Relaxed structures from a DFT study of these cases:
- Hf(NO3)4 adsorbed on a full inhibitor layer of acetic acid (bound by AcOH → C2H3O2* + ½ H2; 6.7 per nm²) on bare Cu(111)
- the reaction Hf(NO3)4 → HfN4O12* (with its ring open) at a full inhibitor layer of acetic acid (bound by AcOH → C2H3O2* + ½ H2; 6.7 per nm²) on bare Cu(111)
- Hf(NO3)4 adsorbed on a full inhibitor layer of acetic acid (bound by AcOH → C2H3O2* + ½ H2; 6.7 per nm²), less one molecule per cell, on bare Cu(111)
- the reaction Hf(NO3)4 → HfN4O12* (with its ring open) at a full inhibitor layer of acetic acid (bound by AcOH → C2H3O2* + ½ H2; 6.7 per nm²), less one molecule per cell, on bare Cu(111)
- the reaction [C2H3O2]* + Hf(NO3)4 → NO3* + [C2H3O2]Hf(NO3)3* at a full inhibitor layer of acetic acid (bound by AcOH → C2H3O2* + ½ H2; 6.7 per nm²), less one molecule per cell, on bare Cu(111)

They can include metastable forms and reference structures, such as a clean host or a free molecule. Learned potentials proposed many of the starting structures, and made any amorphous part.

A molecule (1 Hf, 4 N and 12 O atoms), relaxed in r2SCAN+rVV10:
17
pbc="F F F"
Hf 0 0.001 0
O -1.339 0.297 -1.692
N -0.426 0.096 -2.586
O -0.618 0.138 -3.752
O 0.733 -0.158 -2.051
O -0.21 0.042 2.173
N -1.48 0.321 2.141
O -2.147 0.465 3.106
O -1.924 0.422 0.93
O -0.726 -2.058 -0.065
N 0.434 -2.577 0.218
O 0.629 -3.739 0.315
O 1.344 -1.671 0.379
O 0.203 2.174 -0.057
N 1.473 2.159 0.227
O 2.135 3.133 0.33
O 1.92 0.955 0.383

A slab (20 C, 108 Cu, 30 H, 1 Hf, 4 N and 32 O atoms), relaxed in r2SCAN+rVV10 with the first 54 atoms held:
195
Lattice="13.0813 0 0 -6.5407 11.3288 0 0 0 30" pbc="T T F"
Cu 2.907 0 6
Cu 7.267 0 6
Cu 11.628 0 6
Cu 0.727 1.259 6
Cu 5.087 1.259 6
Cu 9.448 1.259 6
Cu -1.454 2.518 6
Cu 2.907 2.518 6
Cu 7.267 2.518 6
Cu 0.727 3.776 6
Cu 5.087 3.776 6
Cu 9.448 3.776 6
Cu -1.454 5.035 6
Cu 2.907 5.035 6
Cu 7.267 5.035 6
Cu -3.634 6.294 6
Cu 0.727 6.294 6
Cu 5.087 6.294 6
Cu -1.454 7.553 6
Cu 2.907 7.553 6
Cu 7.267 7.553 6
Cu -3.634 8.811 6
Cu 0.727 8.811 6
Cu 5.087 8.811 6
Cu -5.814 10.07 6
Cu -1.453 10.07 6
Cu 2.907 10.07 6
Cu 1.454 0 8.056
Cu 5.814 0 8.056
Cu 10.174 0 8.056
Cu -0.727 1.259 8.056
Cu 3.634 1.259 8.056
Cu 7.994 1.259 8.056
Cu 1.454 2.518 8.056
Cu 5.814 2.518 8.056
Cu 10.174 2.518 8.056
Cu -0.727 3.776 8.056
Cu 3.634 3.776 8.056
Cu 7.994 3.776 8.056
Cu -2.907 5.035 8.056
Cu 1.454 5.035 8.056
Cu 5.814 5.035 8.056
Cu -0.727 6.294 8.056
Cu 3.634 6.294 8.056
Cu 7.994 6.294 8.056
Cu -2.907 7.553 8.056
Cu 1.454 7.553 8.056
Cu 5.814 7.553 8.056
Cu -5.087 8.811 8.056
Cu -0.727 8.811 8.056
Cu 3.634 8.811 8.056
Cu -2.907 10.07 8.056
Cu 1.454 10.07 8.056
Cu 5.814 10.07 8.056
Cu 6.515 1.244 10.072
Cu 10.905 1.243 10.131
Cu 4.343 2.493 10.142
Cu 8.735 2.506 10.081
Cu 2.159 3.737 10.086
Cu 6.543 3.746 10.083
Cu 10.895 3.76 10.144
Cu -0.02 5.004 10.121
Cu 4.362 5.016 10.078
Cu 8.693 5.011 10.092
Cu -2.185 6.276 10.073
Cu 2.159 6.285 10.089
Cu 6.522 6.286 10.126
Cu -0.004 7.538 10.058
Cu 4.352 7.54 10.132
Cu 8.695 7.561 10.084
Cu -2.206 8.808 10.124
Cu 2.195 8.801 10.078
Cu -0.02 10.049 10.055
Cu 4.365 10.063 10.147
Cu -2.203 11.318 10.123
Cu 2.194 11.315 10.09
Cu 2.168 1.25 10.156
Cu -0.002 2.491 10.165
Cu 6.535 8.797 10.152
Cu -4.382 10.053 10.163
Cu 6.541 11.313 10.186
Cu 2.9 5.026 12.022
Cu 9.435 6.271 12.017
Cu 0.726 8.813 12.033
Cu 0.707 11.279 12.026
Cu 9.431 1.252 12.123
Cu 7.28 2.437 12.065
Cu 5.119 3.746 12.097
Cu 7.244 4.984 12.136
Cu 0.71 6.293 12.109
Cu -1.444 7.54 12.067
Cu 2.851 7.518 12.134
Cu -1.43 10.044 12.131
Cu 2.863 10.054 12.145
Cu 11.587 0.001 12.208
Cu 0.752 1.249 12.244
Cu 5.109 1.245 12.177
Cu 11.619 2.524 12.173
Cu 2.935 2.553 12.199
Cu 0.722 3.794 12.162
Cu 9.408 3.802 12.153
Cu -1.517 5.029 12.173
Cu 5.02 6.273 12.161
Cu 7.269 7.476 12.171
Cu -3.618 8.755 12.191
Cu 5.064 8.781 12.154
Cu 7.253 10.017 12.239
Cu -3.623 11.297 12.15
O -0.32 7.151 13.745
O 8.359 1.72 13.815
O 6.17 4.174 13.83
O 1.118 4.316 14.031
O 2.32 9.849 14.024
O -0.878 10.199 14.001
O 2.921 0.009 14.078
O 11.359 0.229 14.146
O 5.49 1.109 14.113
O 11.561 2.46 14.11
O 3.103 3.271 14.091
O 9.032 3.83 14.126
O -1.622 5.383 14.144
O 4.878 5.97 14.13
O 7.741 6.942 14.054
O 2.514 7.61 14.059
O -3.426 8.115 14.071
O 5.124 8.758 14.083
O 1.061 1.251 14.2
O 7.121 9.762 14.193
C -0.903 6.319 14.543
C 8.61 2.739 14.562
C 2.159 3.92 14.631
C 5.56 5.027 14.576
C 8.777 7.4 14.629
C 2.419 8.734 14.62
C -0.907 11.299 14.633
C 2.042 0.648 14.716
C 11.486 1.354 14.707
C 6.107 9.227 14.715
C 8.332 2.558 16.02
C -0.667 6.544 15.998
H 7.248 2.514 16.137
C 2.284 4.298 16.078
C 5.705 4.851 16.054
H 2.598 5.346 16.117
H 9.447 6.018 16.056
C 8.99 7.013 16.064
C 2.371 8.761 16.118
C -0.7 11.203 16.116
C 2.228 0.702 16.205
C 11.552 1.364 16.209
H 0.406 6.502 16.182
C 6.044 9.119 16.213
H 5.404 3.838 16.324
H 6.759 4.962 16.31
H -1.002 7.549 16.26
H 0.357 11.002 16.298
H 3.225 1.093 16.411
H 8.727 1.604 16.362
H 1.325 8.7 16.426
H 12.511 0.935 16.5
H 2.907 7.906 16.528
H 5.74 8.108 16.486
H 2.778 9.697 16.493
H -1.273 10.361 16.507
H 10.771 0.73 16.63
H 5.564 0.798 16.621
H 11.473 2.376 16.598
H 8.738 3.377 16.61
H 3.025 3.689 16.588
H 1.315 4.22 16.569
H 5.107 5.579 16.597
H -1.18 5.803 16.606
H 8.039 6.948 16.588
H -3.424 7.71 16.564
H 5.275 9.803 16.574
H -4.35 11.017 16.606
H 1.483 1.328 16.689
H 6.997 9.371 16.675
O -1.272 8.673 18.652
O -3.066 9.937 18.74
O 1.17 10.271 18.665
O 1.054 7.325 18.757
O 3.094 6.525 18.905
N -2.012 9.599 19.18
O 8.74 0.773 19.308
N 2.224 7.233 19.309
N 1.612 11.099 19.568
Hf 0.334 8.869 20.123
O -1.465 10.114 20.237
O 2.337 8.009 20.341
O 1.341 10.7 20.765
O -0.675 7.201 21.1
N -0.457 7.651 22.303
O 0.204 8.768 22.285
O -0.82 7.106 23.291

A slab (20 C, 108 Cu, 30 H, 1 Hf, 4 N and 32 O atoms), relaxed in r2SCAN+rVV10 with the first 54 atoms held:
195
Lattice="13.0813 0 0 -6.5407 11.3288 0 0 0 30" pbc="T T F"
Cu 2.907 0 6
Cu 7.267 0 6
Cu 11.628 0 6
Cu 0.727 1.259 6
Cu 5.087 1.259 6
Cu 9.448 1.259 6
Cu -1.454 2.518 6
Cu 2.907 2.518 6
Cu 7.267 2.518 6
Cu 0.727 3.776 6
Cu 5.087 3.776 6
Cu 9.448 3.776 6
Cu -1.454 5.035 6
Cu 2.907 5.035 6
Cu 7.267 5.035 6
Cu -3.634 6.294 6
Cu 0.727 6.294 6
Cu 5.087 6.294 6
Cu -1.454 7.553 6
Cu 2.907 7.553 6
Cu 7.267 7.553 6
Cu -3.634 8.811 6
Cu 0.727 8.811 6
Cu 5.087 8.811 6
Cu -5.814 10.07 6
Cu -1.453 10.07 6
Cu 2.907 10.07 6
Cu 1.454 0 8.056
Cu 5.814 0 8.056
Cu 10.174 0 8.056
Cu -0.727 1.259 8.056
Cu 3.634 1.259 8.056
Cu 7.994 1.259 8.056
Cu 1.454 2.518 8.056
Cu 5.814 2.518 8.056
Cu 10.174 2.518 8.056
Cu -0.727 3.776 8.056
Cu 3.634 3.776 8.056
Cu 7.994 3.776 8.056
Cu -2.907 5.035 8.056
Cu 1.454 5.035 8.056
Cu 5.814 5.035 8.056
Cu -0.727 6.294 8.056
Cu 3.634 6.294 8.056
Cu 7.994 6.294 8.056
Cu -2.907 7.553 8.056
Cu 1.454 7.553 8.056
Cu 5.814 7.553 8.056
Cu -5.087 8.811 8.056
Cu -0.727 8.811 8.056
Cu 3.634 8.811 8.056
Cu -2.907 10.07 8.056
Cu 1.454 10.07 8.056
Cu 5.814 10.07 8.056
Cu 6.523 1.23 10.083
Cu 10.9 1.238 10.131
Cu 2.164 1.251 10.142
Cu 4.342 2.503 10.121
Cu 8.735 2.501 10.084
Cu 6.546 3.737 10.075
Cu 2.147 3.751 10.087
Cu 10.892 3.758 10.144
Cu -0.031 5.008 10.124
Cu 4.36 5.023 10.086
Cu 8.698 5.011 10.097
Cu -2.205 6.275 10.095
Cu 2.165 6.277 10.11
Cu 6.523 6.283 10.116
Cu -0.007 7.528 10.053
Cu 4.355 7.54 10.142
Cu 8.706 7.561 10.085
Cu -2.198 8.807 10.115
Cu 2.203 8.793 10.083
Cu 6.534 8.804 10.14
Cu -0.008 10.044 10.052
Cu -2.202 11.325 10.106
Cu 2.179 11.304 10.116
Cu -0.003 2.491 10.163
Cu -4.382 10.053 10.156
Cu 4.361 10.065 10.155
Cu 6.54 11.314 10.19
Cu 0.737 8.778 12.012
Cu 9.428 1.23 12.125
Cu 7.282 2.424 12.068
Cu 5.124 3.755 12.085
Cu 2.916 5.015 12.061
Cu 7.236 4.969 12.107
Cu 0.707 6.286 12.117
Cu 9.399 6.274 12.068
Cu -1.44 7.548 12.072
Cu 7.274 7.517 12.13
Cu -1.44 10.051 12.095
Cu 0.696 11.248 12.085
Cu -3.611 11.311 12.133
Cu 11.599 0.004 12.216
Cu 0.762 1.252 12.247
Cu 5.079 1.29 12.151
Cu 11.611 2.521 12.158
Cu 2.903 2.553 12.152
Cu 0.687 3.808 12.17
Cu 9.405 3.784 12.153
Cu -1.54 5.044 12.181
Cu 5.052 6.284 12.176
Cu 2.865 7.501 12.159
Cu -3.582 8.787 12.184
Cu 5.082 8.786 12.156
Cu 2.875 10.031 12.17
Cu 7.272 10.024 12.239
O 8.352 1.684 13.822
O 6.221 4.159 13.805
O -0.329 7.177 13.777
O -0.429 10.519 13.786
O 3.095 3.589 13.926
O 8.144 6.789 13.857
O 5.409 1.285 14.139
O 11.607 2.479 14.09
O 9.066 3.781 14.132
O 0.968 4.265 14.097
O 2.548 7.581 14.092
O -3.327 8.32 14.142
O 5.164 8.763 14.086
O 2.46 9.828 14.077
O -3.552 11.317 14.065
O 11.459 0.246 14.161
O 1.168 1.287 14.197
O -1.679 5.437 14.152
O 5.049 6.025 14.162
O 7.184 9.717 14.199
C 5.792 0.174 14.557
C 8.65 2.691 14.569
C 2.097 4.031 14.591
C 5.671 5.029 14.577
C -0.928 6.345 14.561
C -4.109 7.449 14.586
C 2.134 0.655 14.708
C 11.574 1.38 14.704
C 2.486 8.707 14.661
C 6.145 9.226 14.721
C 8.441 2.49 16.037
C 2.323 4.348 16.039
C 5.822 4.803 16.049
C -0.679 6.532 16.022
C -4.083 7.082 16.037
C -0.606 11.237 16.019
H 2.717 5.368 16.081
H 9.402 6.068 16.108
C 2.323 0.704 16.198
C 11.678 1.417 16.201
H 7.367 2.469 16.222
H 0.397 6.496 16.194
C 2.383 8.723 16.16
C 6.048 9.177 16.221
H 0.431 10.962 16.221
H 8.836 1.52 16.336
H 5.485 3.795 16.295
H 6.881 4.86 16.304
H -1.015 7.527 16.32
H -1.227 10.378 16.281
H 3.349 1.007 16.411
H 7.981 7.059 16.428
H 1.324 8.708 16.428
H -0.435 1.003 16.481
H 3.063 3.678 16.471
H 5.663 8.205 16.53
H 5.328 9.933 16.537
H 5.659 0.77 16.619
H 11.597 2.436 16.571
H 8.897 3.292 16.615
H 1.388 4.306 16.592
H 5.263 5.54 16.62
H -1.18 5.769 16.612
H -3.47 7.771 16.612
H 2.86 7.842 16.588
H 2.824 9.634 16.56
H -4.35 11.027 16.601
H 10.918 0.78 16.65
H 1.628 1.389 16.674
H 7.005 9.382 16.695
O 2.964 11.225 18.595
O 6.938 1.322 18.816
O 0.346 9.942 18.799
O 0.541 7.758 18.936
O 7.189 3.498 18.994
O 5.1 11.112 19.114
N 0.81 8.851 19.327
N 7.433 2.391 19.363
N 3.957 11.181 19.441
Hf 1.427 11.27 20.157
O 8.225 2.108 20.35
O 1.605 9.093 20.322
O 3.549 11.215 20.666
O -0.451 11.295 21.258
O 1.415 11.258 22.328
N 0.121 11.28 22.429
O -0.469 11.286 23.457

A slab (20 C, 108 Cu, 30 H, 1 Hf, 4 N and 32 O atoms), relaxed in r2SCAN+rVV10 with the first 54 atoms held:
195
Lattice="13.0813 0 0 -6.5407 11.3288 0 0 0 30" pbc="T T F"
Cu 2.907 0 6
Cu 7.267 0 6
Cu 11.628 0 6
Cu 0.727 1.259 6
Cu 5.087 1.259 6
Cu 9.448 1.259 6
Cu -1.454 2.518 6
Cu 2.907 2.518 6
Cu 7.267 2.518 6
Cu 0.727 3.776 6
Cu 5.087 3.776 6
Cu 9.448 3.776 6
Cu -1.454 5.035 6
Cu 2.907 5.035 6
Cu 7.267 5.035 6
Cu -3.634 6.294 6
Cu 0.727 6.294 6
Cu 5.087 6.294 6
Cu -1.454 7.553 6
Cu 2.907 7.553 6
Cu 7.267 7.553 6
Cu -3.634 8.811 6
Cu 0.727 8.811 6
Cu 5.087 8.811 6
Cu -5.814 10.07 6
Cu -1.453 10.07 6
Cu 2.907 10.07 6
Cu 1.454 0 8.056
Cu 5.814 0 8.056
Cu 10.174 0 8.056
Cu -0.727 1.259 8.056
Cu 3.634 1.259 8.056
Cu 7.994 1.259 8.056
Cu 1.454 2.518 8.056
Cu 5.814 2.518 8.056
Cu 10.174 2.518 8.056
Cu -0.727 3.776 8.056
Cu 3.634 3.776 8.056
Cu 7.994 3.776 8.056
Cu -2.907 5.035 8.056
Cu 1.454 5.035 8.056
Cu 5.814 5.035 8.056
Cu -0.727 6.294 8.056
Cu 3.634 6.294 8.056
Cu 7.994 6.294 8.056
Cu -2.907 7.553 8.056
Cu 1.454 7.553 8.056
Cu 5.814 7.553 8.056
Cu -5.087 8.811 8.056
Cu -0.727 8.811 8.056
Cu 3.634 8.811 8.056
Cu -2.907 10.07 8.056
Cu 1.454 10.07 8.056
Cu 5.814 10.07 8.056
Cu 6.501 1.243 10.104
Cu 10.914 1.233 10.109
Cu 2.152 1.251 10.145
Cu 0.008 2.529 10.142
Cu 8.712 2.515 10.095
Cu 10.882 3.747 10.109
Cu 2.172 3.756 10.147
Cu 6.514 3.751 10.095
Cu 0.016 5.035 10.122
Cu 4.33 5.005 10.122
Cu 8.71 5.017 10.099
Cu -2.207 6.284 10.077
Cu 6.534 6.28 10.075
Cu -0.012 7.543 10.126
Cu 4.353 7.52 10.109
Cu -4.358 7.555 10.088
Cu -2.195 8.8 10.107
Cu 2.172 8.77 10.091
Cu 6.56 8.785 10.077
Cu -0.003 10.042 10.093
Cu -4.365 10.077 10.126
Cu 4.359 10.051 10.086
Cu -2.2 11.321 10.143
Cu 2.171 11.316 10.061
Cu 6.537 11.326 10.124
Cu 4.344 2.486 10.167
Cu 2.17 6.286 10.154
Cu 2.912 10.052 12.044
Cu 9.497 1.25 12.098
Cu 7.233 2.533 12.142
Cu 11.581 2.526 12.127
Cu -1.491 5.028 12.056
Cu 7.236 4.985 12.078
Cu 5.129 6.259 12.111
Cu 9.423 6.276 12.119
Cu -1.504 7.495 12.103
Cu 7.302 7.479 12.104
Cu -3.635 8.835 12.131
Cu 5.135 8.756 12.056
Cu -1.428 10.014 12.1
Cu 7.256 10.049 12.122
Cu 0.699 11.289 12.087
Cu 0.655 1.251 12.193
Cu 2.882 2.504 12.174
Cu 5.087 3.734 12.161
Cu 0.671 3.818 12.211
Cu 9.431 3.8 12.185
Cu 2.89 5.033 12.161
Cu 0.711 6.343 12.211
Cu 2.993 7.534 12.193
Cu 0.754 8.788 12.154
Cu -3.669 11.321 12.184
Cu 5.032 11.277 12.166
Cu 5.085 1.207 12.258
O 8.035 1.231 13.199
O 1.865 9.658 13.739
O 6.34 9.184 13.752
O 8.419 6.742 13.852
O 11.391 2.259 14.038
O 8.636 3.94 14.015
O 5.514 6.15 14.001
O -1.642 7.126 14.028
O -1.042 9.96 13.984
O 2.735 0.125 14.116
O 0.284 1.224 14.117
O 2.879 2.358 14.093
O 5.364 3.911 14.07
O 2.691 5.127 14.077
O 0.582 7.087 14.109
O -3.837 8.802 14.082
O 4.758 10.703 14.142
O 5.374 0.859 14.194
O 0.665 4.169 14.153
O 3.276 7.981 14.153
H -1.999 4.631 14.404
C 2.548 8.919 14.543
C 5.577 9.851 14.549
C 5.39 5.045 14.617
C -4.301 7.753 14.566
C 2.764 1.25 14.685
C -0.742 1.709 14.667
C 1.69 4.68 14.697
C -0.554 7.176 14.662
C -1.114 11.031 14.673
C 9.104 4.215 15.139
C -2.55 4.583 15.339
H -2.509 5.54 15.848
H -2.08 3.831 15.97
C 8.603 7.639 16.046
C 2.459 9.295 15.984
C 5.72 9.534 16
C 5.27 5.13 16.102
H 5.506 8.472 16.135
H 2.897 10.288 16.099
C 2.667 1.309 16.18
C -0.845 1.624 16.157
O 8.363 4.218 16.187
C 1.726 4.788 16.192
C -0.622 7.301 16.154
C -1.2 10.824 16.155
H 4.399 5.745 16.334
H 7.577 7.344 16.264
H 1.413 9.406 16.257
H 6.76 9.698 16.286
H -2.135 10.293 16.346
H -1.508 7.859 16.446
H -0.196 0.844 16.543
H 11.204 1.458 16.455
H 1.844 1.966 16.452
H 5.176 4.139 16.541
H 6.151 5.636 16.492
H 1.924 5.826 16.464
H -3.844 6.852 16.45
H -4.24 8.581 16.534
H -0.387 10.183 16.485
H 2.512 0.323 16.61
N 7.799 1.29 16.639
H 3.585 1.747 16.575
H -0.516 2.572 16.591
H 2.556 4.19 16.569
H -0.686 6.305 16.595
H 0.275 7.766 16.551
H 2.956 8.573 16.627
H 5.064 10.137 16.617
H 5.371 0.431 16.698
H 0.799 4.455 16.651
O 8.966 1.688 16.904
O 6.939 2.067 17.144
Hf 8.337 3.521 18.15
O 9.902 5.218 18.332
O 10.52 3.172 18.396
N -2.203 4.41 18.424
O -1.052 4.747 18.493
O 7.317 5.476 18.5
N 6.253 4.967 19.024
O 6.288 3.686 19.059
O 5.333 5.621 19.408
O 8.334 1.814 19.546
O 8.691 3.777 20.338
N 8.564 2.522 20.602
O 8.652 2.063 21.695

A slab (20 C, 108 Cu, 30 H, 1 Hf, 4 N and 32 O atoms), relaxed in r2SCAN+rVV10 with the first 54 atoms held:
195
Lattice="13.0813 0 0 -6.5407 11.3288 0 0 0 30" pbc="T T F"
Cu 2.907 0 6
Cu 7.267 0 6
Cu 11.628 0 6
Cu 0.727 1.259 6
Cu 5.087 1.259 6
Cu 9.448 1.259 6
Cu -1.454 2.518 6
Cu 2.907 2.518 6
Cu 7.267 2.518 6
Cu 0.727 3.776 6
Cu 5.087 3.776 6
Cu 9.448 3.776 6
Cu -1.454 5.035 6
Cu 2.907 5.035 6
Cu 7.267 5.035 6
Cu -3.634 6.294 6
Cu 0.727 6.294 6
Cu 5.087 6.294 6
Cu -1.454 7.553 6
Cu 2.907 7.553 6
Cu 7.267 7.553 6
Cu -3.634 8.811 6
Cu 0.727 8.811 6
Cu 5.087 8.811 6
Cu -5.814 10.07 6
Cu -1.453 10.07 6
Cu 2.907 10.07 6
Cu 1.454 0 8.056
Cu 5.814 0 8.056
Cu 10.174 0 8.056
Cu -0.727 1.259 8.056
Cu 3.634 1.259 8.056
Cu 7.994 1.259 8.056
Cu 1.454 2.518 8.056
Cu 5.814 2.518 8.056
Cu 10.174 2.518 8.056
Cu -0.727 3.776 8.056
Cu 3.634 3.776 8.056
Cu 7.994 3.776 8.056
Cu -2.907 5.035 8.056
Cu 1.454 5.035 8.056
Cu 5.814 5.035 8.056
Cu -0.727 6.294 8.056
Cu 3.634 6.294 8.056
Cu 7.994 6.294 8.056
Cu -2.907 7.553 8.056
Cu 1.454 7.553 8.056
Cu 5.814 7.553 8.056
Cu -5.087 8.811 8.056
Cu -0.727 8.811 8.056
Cu 3.634 8.811 8.056
Cu -2.907 10.07 8.056
Cu 1.454 10.07 8.056
Cu 5.814 10.07 8.056
Cu 6.502 1.243 10.102
Cu 10.915 1.233 10.108
Cu 2.151 1.252 10.144
Cu 0.008 2.529 10.142
Cu 8.712 2.516 10.093
Cu 10.882 3.746 10.107
Cu 2.172 3.756 10.145
Cu 6.514 3.751 10.096
Cu 0.017 5.036 10.12
Cu 4.33 5.005 10.12
Cu 8.711 5.018 10.099
Cu -2.206 6.286 10.077
Cu 6.536 6.281 10.075
Cu -0.011 7.544 10.126
Cu 4.355 7.522 10.106
Cu -4.357 7.556 10.087
Cu -2.193 8.801 10.107
Cu 2.172 8.772 10.09
Cu 6.56 8.786 10.077
Cu -0.003 10.043 10.094
Cu -4.365 10.079 10.123
Cu 4.359 10.052 10.088
Cu -2.2 11.321 10.142
Cu 2.172 11.316 10.06
Cu 6.537 11.327 10.125
Cu 4.343 2.487 10.165
Cu 2.17 6.287 10.151
Cu 2.909 10.053 12.048
Cu 9.498 1.251 12.093
Cu 7.23 2.531 12.139
Cu 11.582 2.527 12.126
Cu -1.491 5.029 12.051
Cu 7.236 4.986 12.078
Cu 5.128 6.26 12.105
Cu 9.424 6.278 12.118
Cu -1.502 7.497 12.106
Cu 7.304 7.478 12.105
Cu -3.634 8.836 12.124
Cu 5.136 8.756 12.057
Cu -1.427 10.016 12.105
Cu 7.256 10.049 12.119
Cu 0.7 11.289 12.086
Cu 0.654 1.251 12.197
Cu 2.88 2.505 12.174
Cu 5.085 3.734 12.161
Cu 0.67 3.819 12.208
Cu 9.432 3.8 12.181
Cu 2.889 5.034 12.158
Cu 0.711 6.344 12.205
Cu 2.993 7.535 12.186
Cu 0.756 8.789 12.156
Cu -3.67 11.323 12.182
Cu 5.032 11.276 12.168
Cu 5.084 1.208 12.25
O 8.038 1.231 13.196
O 6.347 9.179 13.758
O 1.871 9.657 13.752
O 8.427 6.754 13.856
O 11.386 2.257 14.036
O 8.611 3.959 14.001
O 5.53 6.147 13.987
O -1.634 7.127 14.031
O -1.045 9.971 13.992
O 2.737 0.127 14.114
O 0.28 1.225 14.124
O 2.874 2.36 14.094
O 5.35 3.911 14.073
O 2.687 5.125 14.074
O 0.59 7.081 14.103
O 3.285 7.977 14.143
O -3.825 8.813 14.072
O 4.763 10.696 14.146
O 5.377 0.873 14.185
O 0.661 4.167 14.15
H -2.017 4.62 14.397
C 2.56 8.912 14.544
C 5.39 5.048 14.612
C -4.289 7.767 14.563
C 5.587 9.849 14.554
C 2.765 1.252 14.684
C -0.747 1.712 14.669
C 1.687 4.675 14.694
C -0.543 7.172 14.661
C -1.106 11.047 14.673
C 9.075 4.246 15.125
C -2.573 4.586 15.329
H -2.517 5.545 15.834
H -2.123 3.827 15.966
C 8.626 7.663 16.045
C 2.486 9.274 15.99
C 5.744 9.548 16.008
C 5.261 5.15 16.094
H 2.901 10.278 16.105
C 2.671 1.306 16.179
C -0.854 1.637 16.16
O 8.327 4.28 16.166
C 1.726 4.777 16.19
C -0.603 7.295 16.154
H 5.549 8.484 16.16
C -1.164 10.86 16.158
H 4.368 5.736 16.312
H 7.618 7.325 16.277
H 1.442 9.354 16.282
H 6.783 9.735 16.284
H -1.46 7.895 16.449
H -2.063 10.282 16.377
H 11.195 1.465 16.456
H 1.833 1.944 16.453
H 5.198 4.163 16.548
H 6.121 5.695 16.477
H 1.929 5.812 16.468
H -3.782 6.91 16.452
H -4.249 8.619 16.52
H -0.307 10.276 16.488
H 2.537 0.316 16.608
H -0.199 0.867 16.556
N 7.796 1.36 16.649
H 3.578 1.765 16.574
H -0.536 2.592 16.587
H 2.554 4.172 16.561
H 0.798 4.446 16.648
H -0.716 6.301 16.59
H 0.317 7.712 16.552
H 3.011 8.56 16.619
H 5.082 10.149 16.621
H 5.366 0.478 16.683
O 8.96 1.772 16.911
O 6.929 2.131 17.151
Hf 8.322 3.603 18.142
O 9.912 5.268 18.304
O 10.501 3.217 18.424
N -2.204 4.448 18.428
O -1.05 4.773 18.503
O 7.34 5.588 18.466
O 6.268 3.822 19.017
N 6.258 5.105 18.969
O 5.339 5.777 19.326
O 8.272 1.911 19.555
O 8.659 3.875 20.33
N 8.51 2.624 20.606
O 8.584 2.174 21.704
